Relaxed structures: Fd-3m Si(110) on P31c Si3N4(10-10)

2 cells of Si(110) on 1 of Si3N4(10-10), with [001] along [0001]; the film is strained by +3.4% and +0.8% in the plane and −1.1% along its normal. The learned potential PET-MAD placed the film on the substrate, for up to three pairs of terminations. DFT then relaxed up to 6 Å on each side of the interface, with the rest of the substrate held and the rest of the film rigid, and the same atoms of each slab alone.

The interface (H4N48Si84), relaxed in r2SCAN+rVV10:
136
Lattice="5.6136 0 0 0 7.7442 0 0 0 57.6" pbc="T T F"
N 0.843 6.242 7.131
N 1.518 1.291 7.314
N 2.784 3.973 7.712
Si 0.678 0.008 7.822
Si 1.839 5.329 8.013
Si 1.753 2.566 8.323
Si 4.159 3.574 8.981
N 0.137 2.799 9.218
N 5.445 0 9.364
N 3.015 2.407 9.52
N 1.544 5.553 9.687
N 4.273 5.07 9.886
Si 5.596 6.179 10.141
Si 5.58 1.431 10.409
Si 2.796 5.232 10.804
Si 2.785 2.238 11.17
N 1.443 1.181 11.383
N 4.348 1.651 11.67
N 2.494 3.848 11.774
N 0.181 6.541 11.829
N 2.994 6.516 11.923
Si 1.587 7.454 12.285
Si 4.447 6.429 12.87
Si 4.447 1.629 13.414
Si 2.806 4.094 13.442
N 4.337 4.9 13.687
N 1.644 0 13.992
N 4.45 0 13.992
N 0.218 2.452 14.013
N 3.025 2.452 13.971
N 1.53 4.9 14.297
Si 5.612 4.094 14.541
Si 1.64 1.629 14.57
Si 1.64 6.429 15.113
Si 4.447 7.431 15.691
N 0.218 6.5 16.105
N 3.025 6.536 16.126
N 5.298 3.872 16.227
N 1.53 1.687 16.303
N 4.337 1.158 16.608
Si 5.612 2.301 16.878
Si 5.612 5.221 17.262
Si 2.806 1.349 17.428
Si 2.806 6.173 17.812
N 1.53 5.03 18.082
N 4.337 5.559 18.388
N 2.491 0 18.463
N 3.025 2.628 18.585
N 0.218 2.664 18.565
Si 1.64 3.558 18.999
Si 4.447 2.557 19.577
Si 2.806 0.222 20.149
Si 4.447 5.501 20.12
N 4.337 1.028 20.393
N 1.644 3.872 20.698
N 4.45 3.872 20.698
N 0.218 6.324 20.719
N 3.025 6.324 20.677
N 1.53 1.028 21.004
Si 5.612 0.222 21.248
Si 1.64 5.501 21.276
Si 1.643 2.559 21.831
Si 4.439 3.568 22.404
N 0.21 2.639 22.806
N 5.303 0.008 22.931
N 3.022 2.672 22.862
N 1.506 5.52 22.995
N 4.318 5.046 23.316
Si 0.001 6.177 23.565
Si 0.001 1.364 23.962
Si 2.772 5.228 24.13
Si 2.823 2.307 24.566
N 1.512 1.2 24.786
N 4.372 1.674 25.131
N 2.533 3.891 25.213
N 2.954 6.595 25.179
N 0.215 6.521 25.254
Si 1.594 7.505 25.77
Si 4.352 6.44 26.119
Si 4.492 1.54 26.891
Si 2.781 3.983 26.932
N 4.134 5.075 27.183
N 2.955 2.248 27.308
N 4.574 7.578 27.392
Si 1.878 1.029 28.002
Si 4.895 6.093 28.425
Si 0.15 2.531 28.528
Si 1.201 4.627 28.499
Si 2.707 0.492 30.213
Si 4.139 2.405 30.281
Si 2.656 4.337 30.353
Si 3.967 6.286 30.506
Si 1.288 0.512 32.149
Si 5.475 2.411 32.22
Si 1.261 4.32 32.24
Si 5.544 6.296 32.238
Si 2.691 0.48 34.111
Si 4.081 2.416 34.111
Si 2.691 4.352 34.111
Si 4.081 6.288 34.111
Si 1.274 0.48 36.009
Si 5.498 2.416 36.01
Si 1.274 4.352 36.009
Si 5.498 6.288 36.01
Si 2.691 0.48 37.909
Si 4.081 2.416 37.908
Si 2.691 4.352 37.909
Si 4.081 6.288 37.908
Si 1.274 0.48 39.807
Si 5.498 2.416 39.807
Si 1.274 4.352 39.807
Si 5.498 6.288 39.807
Si 2.691 0.48 41.706
Si 4.081 2.416 41.705
Si 2.691 4.352 41.706
Si 4.081 6.288 41.705
Si 1.274 0.48 43.604
Si 5.498 2.416 43.605
Si 1.274 4.352 43.604
Si 5.498 6.288 43.605
Si 2.692 0.485 45.496
Si 4.078 2.421 45.495
Si 2.692 4.357 45.496
Si 4.078 6.293 45.495
Si 1.265 0.488 47.383
Si 5.505 2.424 47.383
Si 1.265 4.36 47.383
Si 5.505 6.296 47.383
Si 2.714 0.491 49.237
Si 4.055 2.429 49.237
Si 2.714 4.363 49.237
Si 4.055 6.301 49.237
H 1.909 0.492 50.498
H 4.862 2.43 50.495
H 1.909 4.364 50.498
H 4.862 6.302 50.495

The strained slab of Fd-3m Si(110) alone (H4Si48), relaxed in r2SCAN+rVV10:
52
Lattice="5.6136 0 0 0 7.7442 0 0 0 35.84" pbc="T T F"
Si 5.447 2.426 6.915
Si 5.399 6.299 6.867
Si 0.933 0.471 7.529
Si 0.932 4.382 7.53
Si 2.772 0.486 8.897
Si 4.105 2.424 8.859
Si 2.771 4.362 8.897
Si 4.113 6.296 8.861
Si 1.262 0.49 10.772
Si 5.483 2.424 10.772
Si 1.261 4.357 10.773
Si 5.491 6.296 10.775
Si 2.686 0.487 12.678
Si 4.076 2.423 12.678
Si 2.686 4.359 12.678
Si 4.076 6.295 12.678
Si 1.27 0.487 14.576
Si 5.493 2.423 14.577
Si 1.27 4.359 14.576
Si 5.493 6.295 14.577
Si 2.686 0.487 16.476
Si 4.076 2.423 16.475
Si 2.686 4.359 16.476
Si 4.076 6.295 16.475
Si 1.27 0.487 18.374
Si 5.493 2.423 18.374
Si 1.27 4.359 18.374
Si 5.493 6.295 18.374
Si 2.686 0.487 20.273
Si 4.076 2.423 20.273
Si 2.686 4.359 20.273
Si 4.076 6.295 20.273
Si 1.27 0.487 22.171
Si 5.493 2.423 22.172
Si 1.27 4.359 22.171
Si 5.493 6.295 22.172
Si 2.688 0.492 24.063
Si 4.074 2.428 24.062
Si 2.688 4.364 24.063
Si 4.074 6.3 24.062
Si 1.261 0.495 25.95
Si 5.501 2.431 25.95
Si 1.261 4.367 25.95
Si 5.501 6.303 25.95
Si 2.709 0.498 27.804
Si 4.051 2.436 27.804
Si 2.709 4.37 27.804
Si 4.051 6.308 27.804
H 1.904 0.499 29.065
H 4.858 2.437 29.062
H 1.904 4.371 29.065
H 4.858 6.309 29.062

The interface (H4N48Si84), relaxed in r2SCAN+rVV10:
136
Lattice="5.6136 0 0 0 7.7442 0 0 0 56" pbc="T T F"
Si 5.57 0.753 6.82
N 1.598 1.053 6.962
N 2.188 3.832 7.097
N 4.275 1.631 7.292
N 0.08 6.882 7.311
Si 2.639 2.337 7.444
N 2.951 6.314 7.668
Si 1.681 7.311 7.922
Si 2.659 4.718 8.412
Si 4.455 6.425 8.431
Si 4.406 1.581 9.11
N 4.346 4.861 9.107
N 2.893 2.305 9.261
N 0.167 2.429 9.599
N 1.585 7.73 9.592
N 4.462 7.704 9.605
N 1.467 4.974 9.725
Si 5.582 4.106 10.037
Si 1.6 1.611 10.123
Si 1.617 6.413 10.675
Si 4.442 7.4 11.278
N 0.223 6.506 11.697
N 3.018 6.502 11.674
N 1.53 1.687 11.844
N 5.298 3.872 11.769
N 4.337 1.158 12.149
Si 5.612 2.301 12.42
Si 5.612 5.221 12.804
Si 2.806 1.349 12.97
Si 2.806 6.173 13.354
N 1.53 5.03 13.624
N 4.337 5.559 13.929
N 2.491 0 14.005
N 3.025 2.628 14.127
N 0.218 2.664 14.106
Si 1.64 3.558 14.541
Si 4.447 2.557 15.119
Si 2.806 0.222 15.691
Si 4.447 5.501 15.662
N 4.337 1.028 15.935
N 1.644 3.872 16.24
N 4.45 3.872 16.24
N 3.025 6.324 16.219
N 0.218 6.324 16.261
N 1.53 1.028 16.545
Si 5.612 0.222 16.79
Si 1.64 5.501 16.818
Si 1.64 2.557 17.362
Si 4.447 3.558 17.94
N 0.218 2.628 18.353
N 3.025 2.664 18.374
N 5.298 0 18.476
N 1.53 5.559 18.551
N 4.337 5.03 18.856
Si 5.612 6.173 19.127
Si 5.612 1.349 19.511
Si 2.806 5.221 19.676
Si 2.806 2.301 20.06
N 1.53 1.158 20.331
N 4.333 1.669 20.625
N 2.501 3.888 20.718
N 0.205 6.519 20.815
N 3.036 6.487 20.845
Si 1.636 7.4 21.221
Si 4.45 6.448 21.867
Si 4.433 1.662 22.361
Si 2.807 4.16 22.411
N 3.011 2.494 22.847
N 4.329 4.954 22.764
N 1.603 0 22.893
N 0.172 2.559 22.923
N 4.423 0.027 22.978
Si 1.596 1.661 23.304
N 1.556 4.962 23.329
Si 0.022 4.165 23.639
Si 1.594 6.525 24.142
Si 4.387 7.448 24.709
N 1.59 1.711 24.973
N 0.148 6.5 25.122
N 2.892 6.787 25.279
N 4.371 1.314 25.401
N 5.513 3.91 25.408
Si 0.173 2.227 25.831
Si 2.941 2.049 25.922
Si 0.464 5.233 26.522
Si 2.23 6.867 26.969
Si 2.271 3.454 27.535
Si 1.135 1.309 27.667
Si 5.197 5.134 28.837
Si 3.713 6.959 28.909
Si 5.074 1.165 29.234
Si 3.88 3.22 29.176
Si 0.962 5.129 30.844
Si 2.376 7.021 30.899
Si 0.985 1.206 31.007
Si 2.354 3.194 30.97
Si 5.171 1.237 32.84
Si 3.781 3.172 32.84
Si 5.171 5.109 32.84
Si 3.781 7.044 32.84
Si 0.974 1.236 34.739
Si 2.364 3.173 34.739
Si 0.974 5.108 34.739
Si 2.364 7.045 34.739
Si 5.171 1.237 36.638
Si 3.781 3.172 36.638
Si 5.171 5.109 36.638
Si 3.781 7.044 36.638
Si 0.974 1.236 38.537
Si 2.364 3.173 38.536
Si 0.974 5.108 38.537
Si 2.364 7.045 38.536
Si 5.171 1.237 40.435
Si 3.781 3.172 40.435
Si 5.171 5.109 40.435
Si 3.781 7.044 40.435
Si 0.974 1.236 42.334
Si 2.364 3.173 42.334
Si 0.974 5.108 42.334
Si 2.364 7.045 42.334
Si 5.168 1.241 44.225
Si 3.783 3.177 44.225
Si 5.168 5.113 44.225
Si 3.783 7.049 44.225
Si 0.982 1.244 46.112
Si 2.355 3.181 46.112
Si 0.982 5.116 46.112
Si 2.355 7.053 46.112
Si 5.145 1.25 47.966
Si 3.804 3.183 47.966
Si 5.145 5.122 47.966
Si 3.804 7.055 47.966
H 0.339 1.25 49.224
H 2.999 3.184 49.227
H 0.339 5.122 49.224
H 2.999 7.056 49.227
